Relaxed point defects in C2B5N5 (P-1)

Each is one defect in a periodic cell, named by the atoms that it adds and removes. Nearby atoms may have rearranged, and its site needn't be the most stable one. Unless it was free, the lattice is the bulk crystal's, which may come from another functional.

One interstitial C atom (B90C37N90, charge -4), loosely relaxed in r2SCAN+rVV10:
217
Lattice="3.5873 6.4739 -6.5936 -3.5875 6.4816 6.5994 18.8705 2.1626 6.7569" pbc="T T T"
C 3.014 6.704 -4.85
C 4.212 6.017 -4.672
B 7.961 6.817 -4.719
B 5.483 6.804 -4.145
C 5.509 6.84 -2.549
C 1.799 4.788 -1.555
B 11.782 6.144 -1.56
N 13.052 6.863 -1.585
B 13.047 8.305 -1.591
B 15.553 8.313 -1.646
N 11.808 9.021 -1.559
C 1.786 10.518 -1.554
N 3.029 2.534 -1.481
B 3.103 4.009 -1.457
B 9.248 6.147 -1.491
C 1.827 6.22 -1.539
B 4.471 6.212 -1.458
B 6.608 6.222 -1.5
N 10.546 6.856 -1.518
B 5.547 8.078 -1.476
B 8.041 8.285 -1.461
B 10.542 8.296 -1.53
N 9.316 9.017 -1.493
C 1.775 9.105 -1.542
B 5.556 3.962 -1.407
N 4.33 4.681 -1.373
N 6.786 4.684 -1.421
N 3.022 6.867 -1.415
N 8.036 6.859 -1.447
B 3.062 8.313 -1.436
N 4.305 8.987 -1.38
N 6.807 8.987 -1.422
B 4.293 10.393 -1.419
N 5.554 6.841 -0.423
B 5.607 6.834 1.131
B 14.397 4.651 1.638
N 6.898 6.103 1.603
N 14.402 6.093 1.638
N 16.907 6.091 1.597
B 15.659 6.81 1.617
B 18.171 6.818 1.626
N 5.647 8.286 1.648
N 15.644 8.252 1.614
N 18.135 8.254 1.601
B 14.397 8.97 1.638
B 16.9 8.969 1.609
N 14.402 10.413 1.636
N 16.911 10.411 1.605
B 15.661 11.128 1.618
C -0.581 1.7 1.746
N 10.649 3.941 1.74
N 13.147 3.936 1.669
C -0.583 4.564 1.674
B 6.883 4.69 1.701
B 9.384 4.665 1.747
B 11.891 4.656 1.7
C -0.585 6.027 1.671
N 4.359 6.108 1.685
N 9.399 6.102 1.746
N 11.899 6.097 1.704
B 8.114 6.813 1.661
B 10.635 6.816 1.715
B 13.147 6.811 1.666
C 20.667 6.758 1.744
C 20.671 8.167 1.735
N 8.145 8.266 1.684
N 10.648 8.26 1.711
N 13.147 8.253 1.666
C -0.583 8.886 1.678
B 4.418 8.99 1.742
B 6.868 8.981 1.698
B 9.377 8.974 1.708
B 11.89 8.973 1.687
B 19.402 8.957 1.668
C -0.586 10.345 1.687
N 9.396 10.422 1.748
N 11.898 10.416 1.692
N 19.428 10.407 1.681
B 10.637 11.135 1.72
B 13.147 11.13 1.662
N 6.888 1.794 1.817
C 0.654 2.446 1.808
B 5.614 2.52 1.826
B 8.128 2.513 1.787
C 0.62 3.873 1.772
N 8.147 3.947 1.784
N 5.641 3.955 1.759
B 1.903 4.661 1.823
B 4.387 4.696 1.76
N 1.856 6.113 1.813
C 0.632 6.772 1.755
B 3.143 6.835 1.756
C 0.623 8.187 1.769
N 3.157 8.278 1.773
B 1.916 8.985 1.82
N 4.387 10.433 1.823
N 6.895 10.433 1.801
C 0.626 11.095 1.827
B 5.63 11.15 1.813
B 8.13 11.143 1.777
N 5.65 12.592 1.817
N 8.148 12.588 1.797
N 1.852 1.809 1.903
N 4.374 1.797 1.894
B 3.106 2.522 1.895
N 3.146 3.96 1.854
N 1.865 10.426 1.88
B 3.138 11.18 1.879
N 3.163 12.585 1.907
N 13.214 2.559 4.924
N 15.704 2.559 4.905
B 13.231 4.001 4.928
B 15.747 3.996 4.923
N 11.973 4.716 4.947
N 14.483 4.72 4.912
N 16.999 4.724 4.94
B 11.967 6.158 4.942
B 14.472 6.161 4.913
B 16.979 6.177 4.944
N 13.216 6.877 4.92
N 15.71 6.876 4.9
B 13.228 8.318 4.92
B 15.746 8.312 4.911
N 11.97 9.033 4.941
N 14.481 9.036 4.901
N 16.998 9.042 4.927
B 11.961 10.474 4.944
B 14.464 10.477 4.906
B 16.963 10.491 4.937
N 13.21 11.194 4.92
N 15.701 11.195 4.895
B 13.223 12.636 4.927
B 15.738 12.632 4.916
N 14.476 13.356 4.908
N 16.989 13.361 4.938
N 10.717 2.553 4.976
B 8.209 3.987 5.015
B 10.717 3.995 4.969
C 18.249 4.055 5.01
N 6.968 4.702 5.044
N 9.47 4.71 4.994
B 6.952 6.142 5.022
B 9.458 6.152 4.979
C -1.803 6.943 5.032
N 8.214 6.864 5.008
N 10.716 6.872 4.964
C 18.249 6.961 4.984
B 8.199 8.306 5.004
B 10.712 8.314 4.961
C -1.785 8.361 5.031
C 18.252 8.373 4.999
N 6.957 9.018 5.047
N 9.463 9.026 4.991
B 9.451 10.469 4.996
N 8.21 11.182 5.036
N 10.712 11.189 4.977
C 18.233 11.279 4.993
B 10.711 12.631 4.979
C 18.235 12.688 5.009
N 11.968 13.352 4.952
B 5.704 3.974 5.077
N -0.569 4.688 5.121
N 4.459 4.683 5.114
C 19.458 4.789 5.089
B -0.523 6.136 5.122
B 4.456 6.119 5.089
C 19.472 6.257 5.088
N 3.215 6.838 5.13
N 5.711 6.852 5.072
B 3.199 8.281 5.134
B 5.691 8.297 5.06
N 4.452 9.008 5.115
C 19.452 9.112 5.096
B 4.42 10.473 5.126
B 6.936 10.466 5.052
C 19.444 10.568 5.1
N 5.705 11.174 5.1
C 19.442 13.425 5.1
B 3.195 3.923 5.151
N 1.95 4.678 5.167
B 1.967 6.107 5.153
N 0.723 6.835 5.156
B 0.702 8.272 5.155
N 1.949 8.986 5.173
B 14.59 4.661 8.234
N 12.057 6.096 8.207
N 14.547 6.098 8.206
B 10.81 6.814 8.231
B 13.313 6.813 8.203
N 10.813 8.256 8.231
N 13.321 8.255 8.195
B 12.071 8.972 8.212
B 14.584 8.98 8.221
N 12.055 10.414 8.21
N 14.544 10.415 8.2
B 13.309 11.132 8.204
C 17.077 6.015 8.343
N 7.06 6.105 8.329
N 9.559 6.099 8.259
B 8.304 6.819 8.291
B 15.813 6.8 8.265
N 8.311 8.261 8.299
N 15.837 8.254 8.252
C 17.081 8.926 8.336
B 7.051 8.983 8.331
B 9.56 8.976 8.263
C 17.075 10.337 8.331
B 15.803 11.125 8.26
N 15.83 12.569 8.253
C 17.095 4.596 8.373
B 3.294 6.835 8.405
B 5.8 6.827 8.358
N 5.808 8.268 8.371
B 10.879 8.323 11.512
B 13.377 8.336 11.549
C 14.652 9.123 11.599
C 15.86 8.411 11.694

One interstitial C atom (B90C37N90, charge +1, atomic moments summing to 0.6 μB), loosely relaxed in r2SCAN+rVV10:
217
Lattice="3.5873 6.4739 -6.5936 -3.5875 6.4816 6.5994 18.8705 2.1626 6.7569" pbc="T T T"
C 4.213 6.038 -4.689
C 2.999 6.735 -4.699
B 5.507 6.828 -4.721
B 8.01 6.845 -4.749
C 3.016 8.242 -4.645
C 2.148 9.161 -3.61
C 1.812 9.094 -2.114
B 15.547 8.28 -1.653
C 1.789 10.552 -1.705
C 1.779 4.779 -1.603
B 11.799 6.124 -1.553
C 1.781 6.18 -1.648
N 13.051 6.841 -1.589
B 3.078 8.287 -1.625
B 13.048 8.282 -1.59
N 11.798 9.001 -1.555
N 3.017 2.539 -1.492
B 3.062 3.988 -1.504
B 4.284 6.124 -1.453
B 9.296 6.128 -1.485
N 8.041 6.849 -1.455
N 10.547 6.844 -1.519
N 3.013 6.856 -1.534
B 8.049 8.288 -1.455
B 10.548 8.285 -1.519
N 4.298 9.006 -1.475
N 9.296 9.005 -1.489
B 4.288 10.443 -1.524
B 5.554 3.973 -1.437
N 4.307 4.692 -1.437
N 6.798 4.692 -1.444
B 6.791 6.131 -1.433
N 5.531 6.852 -1.423
B 5.553 8.289 -1.425
N 6.794 9.008 -1.437
N 18.135 8.248 1.522
B 16.891 8.976 1.517
N 16.901 10.418 1.524
C 0.689 3.896 1.574
C -0.519 4.61 1.621
B 1.963 4.685 1.636
B 14.413 4.662 1.649
C -0.545 6.035 1.615
N 14.416 6.103 1.635
N 16.922 6.095 1.604
C 0.674 6.793 1.643
B 15.665 6.818 1.595
B 18.167 6.819 1.608
N 15.651 8.259 1.566
B 14.404 8.983 1.612
B 19.368 8.953 1.595
N 14.408 10.425 1.624
B 15.655 11.141 1.595
C 0.702 2.504 1.701
N 13.166 3.948 1.677
N 3.198 3.973 1.735
N 10.667 3.956 1.734
B 11.917 4.671 1.702
N 1.907 6.132 1.675
N 11.916 6.111 1.7
B 10.667 6.835 1.735
B 13.165 6.827 1.661
C 0.655 8.2 1.685
N 10.663 8.276 1.735
N 13.159 8.268 1.658
C -0.563 8.901 1.67
B 11.911 8.991 1.698
C -0.572 10.358 1.715
N 11.91 10.432 1.7
B 13.159 11.147 1.665
B 10.662 11.154 1.733
N 1.895 1.817 1.779
N 4.41 1.81 1.822
N 6.914 1.805 1.814
B 3.174 2.543 1.775
B 5.669 2.528 1.822
B 8.168 2.522 1.792
N 5.678 3.967 1.82
N 8.17 3.962 1.795
B 4.441 4.692 1.79
B 6.927 4.685 1.816
B 9.421 4.679 1.767
N 4.413 6.13 1.793
N 6.916 6.125 1.817
N 9.416 6.119 1.769
B 5.668 6.848 1.82
B 8.168 6.841 1.798
C 20.67 6.782 1.807
B 3.167 6.859 1.759
N 3.182 8.293 1.792
N 5.67 8.288 1.829
N 8.165 8.282 1.799
B 1.933 8.995 1.768
B 4.427 9.009 1.832
B 6.92 9.004 1.823
B 9.415 8.998 1.769
N 1.881 10.446 1.817
N 4.398 10.449 1.849
N 6.907 10.444 1.823
N 9.41 10.439 1.767
C 0.64 11.106 1.81
B 5.659 11.165 1.844
B 8.162 11.16 1.797
N 5.663 12.606 1.841
N 8.163 12.6 1.794
C 20.666 8.201 1.86
B 3.148 11.172 1.86
N 3.166 12.612 1.874
N 13.213 2.523 4.921
N 15.706 2.522 4.94
B 13.218 3.965 4.927
N 11.967 4.684 4.948
N 14.475 4.684 4.928
B 14.452 6.124 4.927
N 13.209 6.842 4.938
N 15.698 6.843 4.933
B 13.214 8.283 4.941
B 15.719 8.277 4.929
N 14.472 9.002 4.932
N 16.988 9.006 4.939
B 14.451 10.441 4.936
C 19.418 10.517 4.9
N 13.209 11.161 4.94
N 15.7 11.159 4.949
B 13.217 12.601 4.936
B 15.722 12.591 4.949
N 14.478 13.32 4.931
N 10.712 2.525 4.97
B 8.21 3.968 5.038
B 10.713 3.966 4.972
B 15.725 3.96 4.954
N -0.575 4.703 5.009
N 9.462 4.685 5.006
N 16.99 4.692 4.997
B 9.46 6.126 5.011
B 11.958 6.124 4.954
B 16.944 6.141 4.972
N 8.21 6.845 5.043
N 10.71 6.844 4.985
C 18.226 6.933 5.005
B 8.209 8.286 5.045
B 10.711 8.285 4.988
C 18.216 8.34 4.976
C -1.805 8.358 5.047
N 9.461 9.004 5.017
N 11.965 9.003 4.963
C 19.437 9.089 4.983
B 9.459 10.445 5.016
B 11.957 10.443 4.96
B 16.943 10.454 4.967
N 8.21 11.165 5.047
N 10.71 11.162 4.985
C 18.233 11.24 4.973
B 10.714 12.603 4.98
C 18.221 12.659 5.004
N 11.968 13.321 4.95
N 17.001 13.321 4.984
B 3.203 3.974 5.131
B 5.708 3.971 5.098
C 18.224 4.032 5.074
N 1.94 4.694 5.11
N 4.452 4.691 5.114
N 6.958 4.688 5.068
C 19.441 4.779 5.124
B 1.967 6.137 5.123
B 4.462 6.133 5.11
B 6.96 6.129 5.069
B -0.526 6.163 5.081
C 19.438 6.232 5.082
N 5.709 6.849 5.092
C -1.808 6.946 5.059
N 0.721 6.855 5.135
N 3.21 6.853 5.123
B 0.698 8.292 5.134
B 3.204 8.295 5.135
B 5.708 8.29 5.098
N 1.946 9.015 5.15
N 4.454 9.012 5.122
N 6.958 9.007 5.074
B 6.96 10.448 5.078
B 4.462 10.453 5.132
N 5.71 11.169 5.107
C 19.453 13.415 5.098
N 15.782 3.911 8.033
B 14.555 4.662 8.157
N 12.08 6.108 8.232
N 12.077 10.421 8.245
B 13.32 11.138 8.233
N 7.077 6.12 8.326
N 9.578 6.114 8.266
N 14.582 6.097 8.346
B 8.328 6.835 8.295
B 10.828 6.829 8.25
B 13.329 6.823 8.282
N 8.33 8.275 8.299
N 10.835 8.268 8.265
N 13.347 8.261 8.295
B 7.08 8.997 8.33
B 9.581 8.99 8.277
B 12.086 8.982 8.263
B 14.595 8.987 8.313
N 14.57 10.422 8.263
B 15.813 11.135 8.318
N 15.856 12.587 8.289
C 16.964 4.551 8.41
B 3.331 6.847 8.414
B 5.829 6.841 8.358
N 5.828 8.281 8.359
N 15.867 8.253 8.398
C 17.098 8.939 8.395
C 17.097 10.345 8.388
B 15.815 6.81 8.535
C 17.15 6.017 8.702
B 10.869 8.286 11.52
B 13.365 8.309 11.6
C 14.644 9.102 11.69
C 15.855 8.403 11.757

One interstitial C atom (B90C37N90, charge -1, atomic moments summing to 0.7 μB), loosely relaxed in r2SCAN+rVV10:
217
Lattice="3.5873 6.4739 -6.5936 -3.5875 6.4816 6.5994 18.8705 2.1626 6.7569" pbc="T T T"
C 3.014 6.647 -4.812
C 3.019 8.108 -4.777
C 4.226 5.951 -4.717
B 5.505 6.744 -4.652
B 8 6.767 -4.649
B 15.554 8.342 -1.719
B 11.803 6.18 -1.584
N 13.052 6.899 -1.643
B 13.055 8.34 -1.632
N 11.802 9.057 -1.581
C 1.78 1.934 -1.513
C 1.78 4.838 -1.49
B 9.299 6.181 -1.463
C 1.782 6.252 -1.501
N 10.55 6.898 -1.524
B 10.553 8.34 -1.523
N 9.302 9.058 -1.464
C 1.782 9.158 -1.477
C 1.784 10.569 -1.488
N 3.019 2.596 -1.405
B 3.055 4.047 -1.403
N 6.803 4.743 -1.361
B 6.792 6.184 -1.362
N 3.021 6.916 -1.391
N 8.048 6.901 -1.406
B 8.051 8.342 -1.407
B 3.059 8.365 -1.381
N 6.804 9.062 -1.352
B 5.551 4.027 -1.339
N 4.311 4.747 -1.332
B 4.28 6.182 -1.349
N 5.538 6.904 -1.327
B 5.554 8.345 -1.325
N 4.313 9.065 -1.308
B 4.281 10.5 -1.332
N 15.649 8.217 1.538
N 14.402 10.374 1.537
N 13.143 3.901 1.611
B 11.9 4.62 1.642
B 14.398 4.619 1.579
N 11.901 6.061 1.625
N 14.403 6.06 1.564
N 16.914 6.065 1.563
B 13.156 6.779 1.586
B 15.66 6.781 1.564
B 18.176 6.77 1.6
N 13.148 8.218 1.564
N 18.15 8.207 1.614
B 11.903 8.937 1.607
B 14.402 8.934 1.558
B 16.899 8.923 1.59
N 11.898 10.378 1.597
N 16.913 10.361 1.599
B 13.153 11.093 1.569
B 15.658 11.085 1.57
N 10.648 3.901 1.689
B 9.403 4.62 1.744
N 9.403 6.06 1.738
B 10.654 6.78 1.674
N 10.651 8.22 1.66
C -0.554 8.824 1.696
B 9.404 8.937 1.727
B 19.398 8.904 1.727
C -0.561 10.284 1.726
N 9.4 10.378 1.726
B 10.651 11.096 1.665
B 8.15 2.459 1.802
N 8.154 3.9 1.803
C -0.56 4.493 1.837
C -0.506 5.964 1.796
B 8.156 6.778 1.8
C 20.68 8.108 1.809
N 8.155 8.219 1.796
N 19.435 10.352 1.77
B 8.152 11.095 1.798
N 8.152 12.536 1.802
N 6.901 1.738 1.86
C 0.642 2.376 1.908
B 5.65 2.455 1.912
C 0.644 3.79 1.929
N 5.663 3.895 1.919
B 6.908 4.617 1.863
N 6.907 6.058 1.865
C 0.682 6.705 1.922
B 5.657 6.773 1.926
C 0.651 8.121 1.892
N 5.665 8.214 1.928
B 6.909 8.936 1.863
N 1.885 10.361 1.943
N 6.902 10.377 1.863
C 0.644 11.021 1.856
B 5.649 11.093 1.915
N 5.66 12.533 1.916
N 1.884 1.718 1.959
N 4.398 1.732 1.952
B 3.144 2.453 1.971
N 3.179 3.888 1.996
B 1.928 4.588 1.984
B 4.418 4.612 1.968
N 1.91 6.038 2.017
N 4.408 6.052 1.981
B 3.159 6.776 2.009
N 3.18 8.212 2.012
B 1.925 8.913 1.962
B 4.418 8.932 1.97
N 4.398 10.371 1.962
B 3.143 11.094 1.963
N 3.172 12.528 1.973
N 14.459 9.082 4.582
B 13.231 8.361 4.686
N 11.958 9.067 4.735
B 14.456 10.498 4.671
N 13.206 11.232 4.706
N 13.215 2.584 4.848
B 13.229 4.027 4.841
N 14.48 4.744 4.811
B 11.976 6.193 4.844
B 14.474 6.195 4.807
N 13.213 6.91 4.779
N 15.705 6.9 4.847
B 11.964 10.506 4.764
N 15.709 11.222 4.773
B 15.736 12.65 4.828
B 13.224 12.664 4.793
N 14.481 13.382 4.815
N 10.715 2.586 4.916
N 15.709 2.585 4.856
B 10.724 4.028 4.918
B 15.734 4.023 4.856
N 11.972 4.746 4.869
N 16.997 4.754 4.909
B 16.943 6.216 4.922
N 10.714 6.904 4.88
B 10.719 8.347 4.853
N 9.463 9.062 4.937
N 17.022 9.089 4.885
B 9.466 10.503 4.938
B 16.97 10.519 4.853
N 10.71 11.223 4.862
B 10.719 12.662 4.892
N 11.968 13.384 4.854
N 16.999 13.389 4.907
B 8.218 4.025 5.018
C 18.231 4.097 5.009
N 9.467 4.744 4.962
B 9.47 6.186 4.955
N 8.215 6.902 5.015
C 18.232 7.006 5.034
B 8.216 8.343 5.014
C 18.228 8.431 5.013
N 8.213 11.22 5.013
C 18.245 11.323 4.971
C 18.239 12.734 5.003
B 5.712 4.026 5.134
N 6.964 4.743 5.074
C 19.443 4.837 5.132
B 6.966 6.184 5.078
C 19.435 6.305 5.146
N 5.715 6.903 5.141
C -1.808 7.002 5.093
B 5.711 8.344 5.141
N 6.962 9.061 5.08
C 19.453 9.159 5.123
B 6.965 10.503 5.078
C 19.448 10.619 5.124
N 5.714 11.221 5.137
C 19.448 13.472 5.136
B 3.204 4.029 5.241
N 4.46 4.745 5.195
N -0.566 4.76 5.214
B -0.531 6.21 5.199
B 4.465 6.186 5.196
N 3.217 6.906 5.245
B 0.692 8.345 5.243
B 3.203 8.347 5.238
B 15.68 8.384 5.178
N 4.459 9.064 5.195
B 4.463 10.505 5.192
N 1.951 4.75 5.278
B 1.966 6.19 5.27
N 0.724 6.909 5.273
N 1.949 9.068 5.265
N 15.353 8.466 6.705
B 14.449 8.965 7.731
C 16.037 8.128 7.865
N 14.534 10.4 8.014
N 13.27 8.205 8.137
B 15.817 11.05 8.098
B 13.304 11.108 8.126
N 12.049 6.049 8.174
N 14.539 6.038 8.243
N 9.554 6.06 8.175
B 8.31 6.78 8.225
B 10.806 6.776 8.183
B 13.295 6.775 8.17
N 8.303 8.221 8.238
N 10.793 8.216 8.215
B 9.555 8.941 8.221
B 12.047 8.934 8.183
C 17.216 8.858 8.208
C 17.143 10.274 8.188
N 12.051 10.382 8.153
N 15.858 12.509 8.22
B 14.575 4.609 8.276
N 7.059 6.063 8.266
B 15.803 6.697 8.309
B 5.814 6.781 8.335
N 5.809 8.222 8.34
B 7.059 8.942 8.289
C 17.089 13.173 8.367
C 17.087 4.532 8.496
C 17.096 5.943 8.532
B 3.318 6.779 8.456
B 10.878 8.347 11.437
B 13.373 8.365 11.507
C 14.652 9.162 11.599
C 15.857 8.461 11.724

One interstitial C atom (B90C37N90, charge -3, atomic moments summing to 0.7 μB), loosely relaxed in r2SCAN+rVV10:
217
Lattice="3.5873 6.4739 -6.5936 -3.5875 6.4816 6.5994 18.8705 2.1626 6.7569" pbc="T T T"
C 3.031 6.719 -4.79
B 7.993 6.831 -4.709
C 4.23 6.023 -4.622
B 5.519 6.822 -4.238
C 5.463 6.82 -2.484
B 11.77 6.131 -1.578
N 10.531 6.846 -1.55
N 13.035 6.853 -1.597
B 10.524 8.286 -1.561
B 13.029 8.294 -1.603
B 15.533 8.302 -1.648
N 11.787 9.01 -1.581
N 3.005 2.527 -1.455
C 1.771 4.78 -1.527
B 9.243 6.135 -1.531
C 1.793 6.209 -1.514
B 4.398 6.18 -1.465
B 6.64 6.179 -1.524
N 8.022 6.846 -1.511
B 5.522 8.131 -1.491
B 8.022 8.277 -1.517
N 6.786 8.988 -1.483
N 9.292 9.006 -1.541
C 1.75 9.097 -1.51
C 1.762 10.511 -1.526
B 3.07 3.996 -1.435
B 5.534 3.952 -1.408
N 4.303 4.667 -1.363
N 6.772 4.668 -1.443
N 2.991 6.862 -1.402
B 3.036 8.306 -1.418
N 4.278 8.991 -1.384
B 4.268 10.4 -1.419
N 5.545 6.843 -0.512
B 5.633 6.843 1.119
N 6.918 6.11 1.538
B 14.417 4.663 1.637
N 4.384 6.116 1.629
N 14.421 6.105 1.636
N 16.93 6.103 1.61
B 8.137 6.823 1.616
B 15.678 6.821 1.621
B 18.192 6.827 1.649
N 5.664 8.294 1.587
N 8.163 8.274 1.64
N 15.666 8.263 1.618
N 18.156 8.262 1.626
B 14.417 8.982 1.636
B 16.92 8.981 1.62
N 14.422 10.424 1.634
N 16.934 10.422 1.616
B 15.68 11.138 1.622
N 13.167 3.947 1.664
N 5.662 3.963 1.717
N 8.167 3.956 1.746
N 10.668 3.951 1.724
C -0.56 4.573 1.708
B 4.411 4.701 1.723
B 6.906 4.695 1.655
B 9.406 4.674 1.719
B 11.912 4.667 1.69
C -0.565 6.036 1.699
N 9.416 6.111 1.709
N 11.918 6.108 1.691
B 3.164 6.841 1.732
B 10.655 6.827 1.695
B 13.166 6.824 1.66
N 10.665 8.27 1.692
N 13.167 8.266 1.66
C -0.56 8.892 1.717
B 4.436 8.997 1.719
B 6.892 8.989 1.656
B 9.398 8.984 1.683
B 11.909 8.984 1.676
B 19.417 8.965 1.706
C -0.565 10.354 1.738
N 9.413 10.431 1.726
N 11.916 10.427 1.683
N 19.451 10.414 1.714
B 10.656 11.145 1.708
B 13.166 11.141 1.657
C -0.563 1.711 1.791
N 6.909 1.802 1.794
B 5.643 2.529 1.8
B 8.152 2.521 1.763
C 0.643 3.876 1.809
N 3.171 3.968 1.845
B 1.926 4.667 1.831
N 1.882 6.117 1.812
C 0.654 6.775 1.773
C 20.687 6.77 1.797
C 0.646 8.191 1.796
C 20.693 8.179 1.793
N 3.177 8.284 1.761
B 1.937 8.986 1.836
N 4.406 10.44 1.826
N 6.912 10.439 1.771
B 5.652 11.158 1.805
B 8.151 11.151 1.757
N 5.669 12.6 1.817
N 8.167 12.596 1.779
N 1.879 1.816 1.937
N 4.399 1.805 1.883
C 0.665 2.454 1.852
B 3.138 2.533 1.899
N 1.887 10.432 1.913
C 0.649 11.096 1.882
B 3.158 11.177 1.908
N 3.187 12.593 1.944
N 13.195 2.548 4.925
N 15.686 2.548 4.916
B 13.209 3.99 4.927
B 15.722 3.985 4.93
N 11.954 4.705 4.943
N 14.462 4.709 4.914
B 11.947 6.147 4.937
B 14.449 6.15 4.914
N 13.196 6.866 4.919
N 15.689 6.866 4.909
B 13.206 8.307 4.918
B 15.72 8.302 4.919
N 11.95 9.022 4.936
N 14.459 9.027 4.904
N 16.975 9.03 4.947
B 11.943 10.464 4.94
B 14.444 10.468 4.91
N 13.192 11.184 4.921
N 15.683 11.185 4.907
B 13.205 12.625 4.928
B 15.716 12.621 4.928
N 14.458 13.347 4.915
N 10.698 2.542 4.97
B 5.685 3.966 5.042
B 8.191 3.977 4.997
B 10.698 3.984 4.963
C 18.225 4.046 5.034
N 6.947 4.691 5.019
N 9.45 4.699 4.982
N 16.978 4.712 4.957
B 6.935 6.131 5.005
B 9.44 6.141 4.97
B 16.951 6.164 4.957
N 8.194 6.853 4.994
N 10.697 6.86 4.956
C 18.221 6.953 5.01
B 5.675 8.287 5.046
B 8.183 8.295 4.992
B 10.693 8.302 4.953
C 18.225 8.364 5.025
N 6.939 9.007 5.03
N 9.444 9.016 4.98
B 6.922 10.453 5.033
B 9.435 10.458 4.985
B 16.94 10.479 4.955
N 8.191 11.17 5.019
N 10.694 11.177 4.969
C 18.21 11.271 5.021
B 10.695 12.619 4.972
C 18.213 12.68 5.036
N 11.95 13.342 4.95
N 16.97 13.351 4.959
B 3.178 3.929 5.113
N -0.593 4.686 5.143
N 4.44 4.679 5.078
C 19.433 4.782 5.118
B -0.547 6.133 5.142
B 1.946 6.104 5.148
B 4.438 6.115 5.068
C 19.441 6.251 5.116
N 3.194 6.83 5.115
N 5.693 6.844 5.051
C -1.825 6.938 5.065
B 3.18 8.272 5.127
C -1.811 8.356 5.06
N 4.432 8.999 5.1
C 19.426 9.103 5.128
B 4.413 10.457 5.106
C 19.419 10.561 5.132
N 5.688 11.165 5.071
C 19.42 13.417 5.13
N 1.929 4.674 5.15
N 0.701 6.831 5.171
B 0.68 8.266 5.169
N 1.929 8.981 5.176
N 12.078 6.106 8.211
N 14.568 6.107 8.224
B 10.83 6.826 8.23
B 13.331 6.824 8.212
N 10.834 8.268 8.23
N 13.343 8.265 8.204
B 12.091 8.984 8.214
B 14.603 8.991 8.237
N 12.077 10.425 8.213
N 14.567 10.426 8.218
B 13.329 11.144 8.213
B 14.61 4.671 8.252
N 7.08 6.114 8.317
N 9.58 6.109 8.254
B 5.821 6.836 8.344
B 8.326 6.83 8.284
B 15.829 6.808 8.29
N 8.331 8.271 8.291
N 15.858 8.261 8.277
B 7.072 8.993 8.318
B 9.58 8.987 8.259
B 15.824 11.132 8.291
N 15.857 12.578 8.292
C 17.108 4.61 8.411
C 17.101 6.026 8.379
B 3.318 6.843 8.392
N 5.827 8.277 8.353
C 17.099 8.933 8.366
C 17.1 10.346 8.368
B 10.858 8.314 11.516
B 13.356 8.326 11.565
C 14.632 9.115 11.625
C 15.839 8.404 11.724
